Relaxed surfaces of FeLiO2 (P63mc)

Miller indices refer to the conventional cell with roughly a = 3.0 Å, c = 9.9 Å. A slab's termination, or an adsorbate's site, needn't be the most stable one. Unless it was free, the lattice is the bulk crystal's, which may come from another functional.

A (10-10) slab (16 Fe, 16 Li and 32 O atoms, net moment 79.9 μB), relaxed in r2SCAN:
64
Lattice="5.9728 0 0 0 10.193 0 0 0 24.4893" pbc="T T F"
Li 1.493 2.31 7.155
Li 4.48 2.31 7.155
O 1.493 4.148 7.181
O 4.48 4.148 7.181
O 0 1.24 7.931
O 2.986 1.24 7.931
Fe 0 4.925 8.049
Fe 2.986 4.925 8.049
Fe 1.493 0.195 8.784
Fe 4.48 0.195 8.784
O 1.493 6.207 8.912
O 4.48 6.207 8.912
Li 0 7.348 9.462
Li 2.986 7.348 9.462
O 0 9.241 9.451
O 2.986 9.241 9.451
Li 0 2.238 9.712
Li 2.986 2.238 9.712
O 0 4.043 9.802
O 2.986 4.043 9.802
O 1.493 1.185 10.471
O 4.48 1.185 10.471
Fe 1.493 5.104 10.584
Fe 4.48 5.104 10.584
Fe 0 10.069 11.314
Fe 2.986 10.069 11.314
O 0 6.231 11.511
O 2.986 6.231 11.511
O 1.493 9.127 12.123
O 4.48 9.127 12.123
Li 1.493 2.18 12.215
Li 4.48 2.18 12.215
Li 1.493 7.276 12.274
Li 4.48 7.276 12.274
O 1.493 4.03 12.366
O 4.48 4.03 12.366
O 0 1.134 12.979
O 2.986 1.134 12.979
Fe 0 4.972 13.175
Fe 2.986 4.972 13.175
Fe 1.493 0.008 13.906
Fe 4.48 0.008 13.906
O 1.493 6.281 14.019
O 4.48 6.281 14.019
O 0 9.139 14.687
O 2.986 9.139 14.687
Li 0 7.335 14.777
Li 2.986 7.335 14.777
Li 0 2.252 15.028
Li 2.986 2.252 15.028
O 0 4.144 15.038
O 2.986 4.144 15.038
O 1.493 1.11 15.577
O 4.48 1.11 15.577
Fe 1.493 5.292 15.706
Fe 4.48 5.292 15.706
Fe 0 10.022 16.44
Fe 2.986 10.022 16.44
O 0 6.336 16.559
O 2.986 6.336 16.559
Li 1.493 7.406 17.334
Li 4.48 7.406 17.334
O 1.493 9.244 17.308
O 4.48 9.244 17.308

A (10-10) slab (16 Fe, 16 Li and 32 O atoms, net moment 75.1 μB), relaxed in r2SCAN with the first 20 atoms held:
64
Lattice="5.9728 0 0 0 10.193 0 0 0 23.6273" pbc="T T F"
O 1.493 1.191 10.522
O 4.48 1.191 10.522
Fe 1.493 5.075 10.518
Fe 4.48 5.075 10.518
O 0 6.288 11.381
O 2.986 6.288 11.381
Fe 0 10.172 11.384
Fe 2.986 10.172 11.384
Li 1.493 2.227 12.246
Li 4.48 2.227 12.246
O 1.493 4.094 12.243
O 4.48 4.094 12.243
Li 1.493 7.324 12.243
Li 4.48 7.324 12.243
O 1.493 9.191 12.246
O 4.48 9.191 12.246
O 0 1.191 13.108
O 2.986 1.191 13.108
Fe 0 5.075 13.105
Fe 2.986 5.075 13.105
O 1.493 4.196 7.078
O 4.48 4.196 7.078
Li 1.493 2.294 7.212
Li 4.48 2.294 7.212
O 1.493 9.49 7.305
O 4.48 9.49 7.305
Li 1.493 7.778 7.661
Li 4.48 7.778 7.661
Fe 0 4.93 7.952
Fe 2.986 4.93 7.952
O 0 1.405 8.142
O 2.986 1.405 8.142
Fe 1.493 0.179 8.708
Fe 4.48 0.179 8.708
O 1.493 6.322 8.764
O 4.48 6.322 8.764
O 0 9.255 9.641
O 2.986 9.255 9.641
O 0 4.092 9.694
O 2.986 4.092 9.694
Li 0 2.251 9.783
Li 2.986 2.251 9.783
Li 0 7.358 9.768
Li 2.986 7.358 9.768
O 1.493 6.357 13.923
O 4.48 6.357 13.923
Fe 1.493 10.166 13.91
Fe 4.48 10.166 13.91
Li 0 2.37 14.838
Li 2.986 2.37 14.838
O 0 4.172 14.844
O 2.986 4.172 14.844
Li 0 7.388 14.877
Li 2.986 7.388 14.877
O 0 9.228 14.921
O 2.986 9.228 14.921
Fe 1.493 5.318 15.654
Fe 4.48 5.318 15.654
O 1.493 1.386 15.876
O 4.48 1.386 15.876
Fe 0 0.329 16.291
Fe 2.986 0.329 16.291
O 0 6.172 16.391
O 2.986 6.172 16.391

A (0001) slab (16 Fe, 16 Li and 32 O atoms, net moment 78.7 μB), relaxed in r2SCAN with the first 36 atoms held:
64
Lattice="5.1728 0 0 0 5.9728 0 0 0 34.526" pbc="T T F"
Li 2.588 0 12.167
Li 0.002 1.493 12.167
Li 2.588 2.986 12.167
Li 0.002 4.48 12.167
O 2.585 0 14.033
O 5.171 1.493 14.033
O 2.585 2.986 14.033
O 5.171 4.48 14.033
Fe 0.86 0 15.014
Fe 3.447 1.493 15.014
Fe 0.86 2.986 15.014
Fe 3.447 4.48 15.014
O 4.309 0 16.227
O 1.723 1.493 16.227
O 4.309 2.986 16.227
O 1.723 4.48 16.227
Li 2.585 0 17.263
Li 5.171 1.493 17.263
Li 2.585 2.986 17.263
Li 5.171 4.48 17.263
O 2.588 0 19.13
O 0.002 1.493 19.13
O 2.588 2.986 19.13
O 0.002 4.48 19.13
Fe 4.313 0 20.111
Fe 1.726 1.493 20.111
Fe 4.313 2.986 20.111
Fe 1.726 4.48 20.111
O 0.864 0 21.323
O 3.45 1.493 21.323
O 0.864 2.986 21.323
O 3.45 4.48 21.323
Li 2.588 0 22.36
Li 0.002 1.493 22.36
Li 2.588 2.986 22.36
Li 0.002 4.48 22.36
Li 3.415 1.456 7.966
Li 0.829 3.024 7.966
O 5.117 1.553 8.803
O 2.53 2.926 8.803
O 2.624 0.058 8.895
O 0.038 4.422 8.895
Fe 1.785 4.521 9.863
Fe 4.371 5.932 9.863
Fe 1.695 1.481 9.993
Fe 4.282 2.999 9.993
O 3.454 1.504 11.124
O 0.867 2.975 11.124
O 3.447 4.48 11.108
O 0.86 5.972 11.108
O 2.569 0.014 24.237
O 0.018 1.509 24.204
O 2.604 2.971 24.204
O 5.156 4.465 24.237
Fe 3.436 1.487 25.155
Fe 0.85 2.992 25.155
Fe 3.462 4.512 25.304
Fe 0.876 5.94 25.304
O 4.293 0.071 26.304
O 1.707 4.409 26.304
O 1.599 1.575 26.397
O 4.185 2.905 26.397
Li 5.087 1.471 27.239
Li 2.5 3.009 27.239

A (21-30) slab (24 Fe, 24 Li and 48 O atoms, net moment 120 μB), relaxed in r2SCAN:
96
Lattice="7.9014 0 0 0 10.193 0 0 0 25.8732" pbc="T T F"
Li 0.856 7.423 7.125
O 0.813 9.318 7.058
O 2.318 6.196 7.505
Fe 2.268 0.122 7.644
O 3.803 1.178 7.825
Li 5.306 2.313 7.947
O 5.413 4.178 7.872
Fe 3.829 5.139 7.92
O 5.839 9.17 7.984
Li 5.894 7.367 8.118
O 7.468 6.356 8.438
Fe 7.48 9.989 8.384
O 1.12 1.154 8.81
Fe 1.14 5.304 8.809
Li 2.756 2.232 9.123
O 2.746 4.091 9.089
Li 2.921 7.36 9.074
O 2.89 9.185 9.084
Fe 4.675 10.117 9.139
O 4.592 6.336 9.267
Fe 6.228 5.018 9.423
O 6.229 1.179 9.557
Li 7.869 2.218 9.913
O 0.001 4.1 9.904
Li 0.005 7.311 10.122
O 0.066 9.14 10.058
O 1.726 6.307 10.396
Fe 1.753 10.169 10.444
O 3.352 1.212 10.77
Fe 3.38 5.001 10.77
Li 5.074 2.198 10.92
O 5.105 4.086 10.876
Li 5.131 7.3 10.945
O 5.125 9.182 10.917
O 6.801 6.256 11.332
Fe 6.795 10.16 11.291
Fe 0.507 5.026 11.637
O 0.551 1.164 11.653
Li 2.227 2.202 12.033
O 2.218 4.068 11.995
Li 2.273 7.299 12.013
O 2.283 9.162 12.038
O 3.978 6.264 12.212
Fe 4.004 10.152 12.196
Fe 5.653 5.05 12.527
O 5.658 1.159 12.577
Li 7.328 2.188 12.917
O 7.325 4.049 12.93
O 7.349 9.146 12.943
Li 7.345 7.284 12.956
O 1.114 6.255 13.297
Fe 1.119 10.146 13.346
O 2.794 1.167 13.662
Fe 2.768 5.055 13.677
O 4.489 4.066 13.836
Li 4.545 7.298 13.841
Li 4.498 2.203 13.86
O 4.554 9.164 13.879
O 6.221 6.261 14.22
Fe 6.265 10.123 14.236
O 7.872 1.159 14.541
Fe 7.878 5.063 14.582
Li 1.64 2.204 14.928
O 1.647 4.086 14.956
Li 1.698 7.294 14.953
O 1.667 9.183 14.998
O 3.419 6.308 15.103
Fe 3.392 10.097 15.104
Fe 5.018 5.072 15.429
O 5.046 1.21 15.477
Li 6.766 2.214 15.752
O 6.706 4.044 15.816
Li 6.804 7.315 15.96
O 6.771 9.197 15.969
O 0.542 6.275 16.316
Fe 0.544 10.115 16.451
O 2.18 1.24 16.607
Fe 2.097 5.021 16.735
Li 3.851 2.264 16.799
O 3.882 4.089 16.789
Li 4.016 7.328 16.751
O 4.026 9.187 16.785
Fe 5.632 0.208 17.064
O 5.652 6.251 17.063
O 7.205 1.26 17.436
Fe 7.194 4.893 17.489
Li 0.878 2.271 17.755
O 0.933 4.074 17.889
Li 1.466 7.409 17.926
Fe 2.943 0.042 17.953
O 2.969 6.274 18.049
O 1.359 9.274 18.001
Fe 4.504 5.219 18.229
O 4.454 1.099 18.368
Li 5.916 2.326 18.748
O 5.959 4.221 18.816

A (0001) slab (48 Fe, 48 Li and 96 O atoms, net moment 240 μB), relaxed in r2SCAN with the first 108 atoms held:
192
Lattice="7.9014 0 0 -2.258 11.7306 0 0 0 34.526" pbc="T T F"
Li 1.13 0.976 12.167
Li 6.209 1.954 12.167
Li 3.387 2.931 12.167
Li 0.565 3.909 12.167
Li 5.645 4.886 12.167
Li 2.823 5.864 12.167
Li 0.001 6.842 12.167
Li 5.08 7.819 12.167
Li 2.258 8.797 12.167
Li -0.564 9.774 12.167
Li 4.516 10.752 12.167
Li 1.694 11.729 12.167
O 3.949 0.001 14.033
O 1.128 0.979 14.033
O 6.207 1.956 14.033
O 3.385 2.934 14.033
O 0.563 3.912 14.033
O 5.642 4.889 14.033
O 2.82 5.867 14.033
O -0.001 6.844 14.033
O 5.078 7.822 14.033
O 2.256 8.799 14.033
O -0.566 9.777 14.033
O 4.513 10.754 14.033
Fe 5.643 0.327 15.014
Fe 2.821 1.305 15.014
Fe -0.001 2.282 15.014
Fe 5.078 3.26 15.014
Fe 2.256 4.238 15.014
Fe -0.566 5.215 15.014
Fe 4.514 6.193 15.014
Fe 1.692 7.17 15.014
Fe -1.13 8.148 15.014
Fe 3.949 9.125 15.014
Fe 1.127 10.103 15.014
Fe -1.695 11.08 15.014
O 7.336 0.653 16.227
O 4.514 1.63 16.227
O 1.692 2.608 16.227
O 6.771 3.586 16.227
O 3.949 4.563 16.227
O 1.127 5.541 16.227
O 6.207 6.518 16.227
O 3.385 7.496 16.227
O 0.563 8.473 16.227
O 5.642 9.451 16.227
O 2.82 10.428 16.227
O -0.002 11.406 16.227
Li 3.95 0.001 17.263
Li 1.128 0.979 17.263
Li 6.207 1.956 17.263
Li 3.385 2.934 17.263
Li 0.563 3.912 17.263
Li 5.643 4.889 17.263
Li 2.821 5.867 17.263
Li -0.001 6.844 17.263
Li 5.078 7.822 17.263
Li 2.256 8.799 17.263
Li -0.566 9.777 17.263
Li 4.514 10.754 17.263
O 1.13 0.976 19.13
O 6.209 1.954 19.13
O 3.387 2.931 19.13
O 0.565 3.909 19.13
O 5.645 4.886 19.13
O 2.823 5.864 19.13
O 0.001 6.841 19.13
O 5.08 7.819 19.13
O 2.258 8.797 19.13
O -0.564 9.774 19.13
O 4.516 10.752 19.13
O 1.694 11.729 19.13
Fe 7.338 0.65 20.111
Fe 4.516 1.628 20.111
Fe 1.694 2.605 20.111
Fe 6.774 3.583 20.111
Fe 3.952 4.56 20.111
Fe 1.13 5.538 20.111
Fe 6.209 6.516 20.111
Fe 3.387 7.493 20.111
Fe 0.565 8.471 20.111
Fe 5.645 9.448 20.111
Fe 2.823 10.426 20.111
Fe 0.001 11.403 20.111
O 5.645 0.325 21.323
O 2.823 1.302 21.323
O 0.001 2.28 21.323
O 5.08 3.257 21.323
O 2.258 4.235 21.323
O -0.564 5.212 21.323
O 4.516 6.19 21.323
O 1.694 7.167 21.323
O -1.128 8.145 21.323
O 3.951 9.123 21.323
O 1.129 10.1 21.323
O -1.693 11.078 21.323
Li 1.13 0.976 22.36
Li 6.209 1.954 22.36
Li 3.387 2.931 22.36
Li 0.565 3.909 22.36
Li 5.645 4.886 22.36
Li 2.823 5.864 22.36
Li 0.001 6.842 22.36
Li 5.08 7.819 22.36
Li 2.258 8.797 22.36
Li -0.564 9.774 22.36
Li 4.516 10.752 22.36
Li 1.694 11.729 22.36
Li 5.602 0.347 7.942
Li 2.314 4.249 7.929
Li -0.614 5.28 7.927
Li -1.64 11.078 7.935
O 0.582 3.959 8.829
O 4.539 10.828 8.848
O 4.027 0.024 8.933
O 1.117 0.914 8.935
O 6.188 1.895 8.926
O 3.337 2.986 8.918
O 5.72 4.881 8.926
O 2.801 5.778 8.915
O -0.03 6.771 8.924
O 2.236 8.807 8.939
O -0.621 9.835 8.917
O 5.073 7.818 8.973
Fe 3.35 7.464 9.767
Fe 0.523 8.458 9.755
Fe 4.483 1.678 9.919
Fe 1.669 2.565 9.879
Fe 6.778 3.533 9.873
Fe 4.008 4.584 9.932
Fe 5.607 9.418 9.932
Fe 2.817 10.378 9.938
Fe 0.07 11.4 9.926
Fe 7.339 0.638 10.028
Fe 1.133 5.556 10.046
Fe 6.178 6.549 9.96
O 2.819 1.315 11.117
O 0.009 2.297 11.108
O 5.089 3.252 11.115
O 2.246 4.219 11.144
O 4.513 6.165 11.131
O 1.692 7.16 11.106
O -1.125 8.153 11.117
O 3.95 9.152 11.117
O 1.127 10.118 11.111
O 5.656 0.329 11.161
O -0.552 5.187 11.155
O -1.704 11.084 11.161
O 1.147 0.994 24.213
O 6.261 1.998 24.214
O 3.423 2.97 24.214
O 0.599 3.91 24.228
O 5.674 4.909 24.204
O 2.841 5.882 24.21
O -0.013 6.862 24.239
O -0.576 9.751 24.242
O 4.525 10.716 24.221
O 1.717 11.717 24.183
O 5.079 7.833 24.28
O 2.263 8.798 24.267
Fe 5.682 0.42 25.133
Fe 4.538 6.127 25.141
Fe 1.708 7.125 25.149
Fe 1.131 10.172 25.129
Fe 2.809 1.376 25.24
Fe -0.515 5.127 25.176
Fe -1.117 8.141 25.204
Fe 3.955 9.161 25.202
Fe -1.663 11.185 25.167
Fe 5.087 3.2 25.275
Fe 2.262 4.166 25.277
Fe 0.012 2.294 25.473
O 7.334 0.584 26.328
O 4.527 1.573 26.303
O 1.733 2.614 26.334
O 6.747 3.651 26.363
O 3.997 4.654 26.41
O 1.165 5.619 26.391
O 0.066 11.34 26.384
O 6.197 6.525 26.527
O 3.347 7.503 26.53
O 0.501 8.456 26.532
O 5.608 9.436 26.539
O 2.815 10.409 26.518
Li 3.951 0.102 27.212
Li 2.808 5.802 27.223
Li -0.001 6.78 27.204
Li 5.043 7.8 27.203
Li 2.199 8.799 27.181
Li -0.592 9.831 27.193
Li 4.519 10.842 27.218
Li 5.666 4.814 27.251
